Relaxed point defects in ScAl7Cu24 (Fm-3m)

Each is one defect in a periodic cell, named by the atoms that it adds and removes. Nearby atoms may have rearranged, and its site needn't be the most stable one. Unless it was free, the lattice is the bulk crystal's, which may come from another functional.

Al in place of one Sc atom (Al15Cu48Sc), relaxed in r2SCAN:
64
Lattice="-5.7816 5.7816 -5.7816 5.7816 5.7816 -5.7816 5.7816 -5.7816 -5.7816" pbc="T T T"
Cu 4.343 4.343 -15.891
Cu 7.22 1.454 -13.002
Cu 4.343 4.343 -13.017
Cu 7.22 4.327 -13.002
Cu 1.454 7.22 -13.002
Cu 4.327 7.22 -13.002
Al 2.891 0.009 -11.555
Al 0.009 2.891 -11.555
Cu 2.891 2.891 -11.567
Al 5.773 2.891 -11.555
Al 2.891 5.773 -11.555
Cu 1.397 1.397 -10.167
Cu 4.385 1.397 -10.167
Cu 1.397 4.385 -10.167
Cu 4.385 4.385 -10.167
Cu 7.22 -1.439 -10.109
Cu 7.236 1.439 -10.124
Cu 10.109 1.439 -10.124
Cu -1.439 7.22 -10.109
Cu 1.439 7.236 -10.124
Cu 1.439 10.109 -10.124
Al 0.009 0.009 -8.672
Cu 2.891 -0.004 -8.672
Al 5.773 0.009 -8.672
Cu 8.672 0 -8.672
Cu -0.004 2.891 -8.672
Sc 2.891 2.891 -8.672
Cu 5.785 2.891 -8.672
Al 0.009 5.773 -8.672
Cu 2.891 5.785 -8.672
Al 5.773 5.773 -8.672
Cu 0 8.672 -8.672
Cu 4.343 -4.327 -7.22
Cu 4.343 -1.454 -7.22
Cu 7.22 -1.439 -7.236
Cu 1.397 1.397 -7.178
Cu 4.385 1.397 -7.178
Cu -4.327 4.343 -7.22
Cu -1.454 4.343 -7.22
Cu 1.397 4.385 -7.178
Cu 4.385 4.385 -7.178
Cu -1.439 7.22 -7.236
Cu 2.891 -2.891 -5.782
Cu 0 0 -5.782
Al 2.891 0.009 -5.79
Cu 5.782 0 -5.782
Cu -2.891 2.891 -5.782
Al 0.009 2.891 -5.79
Cu 2.891 2.891 -5.778
Al 5.773 2.891 -5.79
Cu 0 5.782 -5.782
Al 2.891 5.773 -5.79
Cu 1.454 -1.439 -4.343
Cu 4.327 -1.439 -4.343
Cu 1.439 1.439 -4.327
Cu -1.439 1.454 -4.343
Cu -1.439 4.327 -4.343
Al 2.891 -2.891 -2.891
Cu 2.891 0 -2.891
Al -2.891 2.891 -2.891
Cu 0 2.891 -2.891
Al 2.891 2.891 -2.891
Cu 1.439 1.439 -1.454
Cu 0 0 0

One Sc vacancy (Al14Cu48Sc), relaxed in r2SCAN:
63
Lattice="-5.7816 5.7816 -5.7816 5.7816 5.7816 -5.7816 5.7816 -5.7816 -5.7816" pbc="T T T"
Cu 5.655 3.025 -14.454
Cu 2.964 5.709 -14.454
Al 5.703 5.71 -14.454
Al 2.954 8.573 -14.454
Cu 7.247 4.263 -13.02
Cu 1.587 7.12 -12.973
Cu 1.432 1.509 -12.871
Cu 4.272 4.349 -12.871
Cu 4.288 7.084 -12.862
Al 2.977 0.011 -11.514
Al 5.77 2.804 -11.514
Cu 2.885 2.897 -11.492
Cu 5.68 0.102 -11.362
Al 0.148 2.994 -11.294
Al 2.787 5.634 -11.294
Cu 10.07 1.302 -10.264
Cu 7.369 1.339 -10.154
Cu 1.458 1.267 -10.059
Cu 4.515 4.323 -10.059
Cu 1.466 10.044 -10.106
Cu 4.231 1.551 -9.974
Cu -1.515 4.428 -10.024
Cu -1.301 7.083 -9.997
Cu 1.354 7.297 -10.024
Cu 0.874 4.908 -9.839
Cu 2.997 -0.172 -8.672
Al 5.755 0.026 -8.672
Cu -0.138 2.753 -8.672
Cu 5.953 2.785 -8.672
Sc 2.559 3.223 -8.672
Cu 3.028 5.92 -8.672
Al -2.833 8.615 -8.672
Cu 0.874 4.908 -7.506
Cu 4.231 1.551 -7.371
Cu 1.458 1.267 -7.286
Cu 4.515 4.323 -7.286
Cu -1.515 4.428 -7.32
Cu -1.301 7.083 -7.348
Cu 1.354 7.297 -7.32
Cu 4.443 -1.587 -7.191
Cu 7.244 -1.463 -7.244
Cu -4.263 4.316 -7.239
Cu 4.48 -4.288 -7.081
Al 0.148 2.994 -6.05
Al 2.787 5.634 -6.05
Cu 5.68 0.102 -5.983
Cu 2.885 2.897 -5.853
Cu 2.902 -2.902 -5.782
Cu 0.093 -0.093 -5.782
Al 2.977 0.011 -5.831
Al 5.77 2.804 -5.831
Cu -2.88 2.88 -5.782
Cu -5.688 5.688 -5.782
Cu -1.302 1.493 -4.482
Cu 1.432 1.509 -4.474
Cu 4.272 4.349 -4.474
Cu -1.339 4.194 -4.372
Cu 1.519 -1.466 -4.325
Cu 1.463 4.319 -4.319
Al 0.072 0.079 -2.891
Cu 2.756 0.126 -2.891
Al -2.791 2.827 -2.891
Cu 0.073 2.817 -2.891
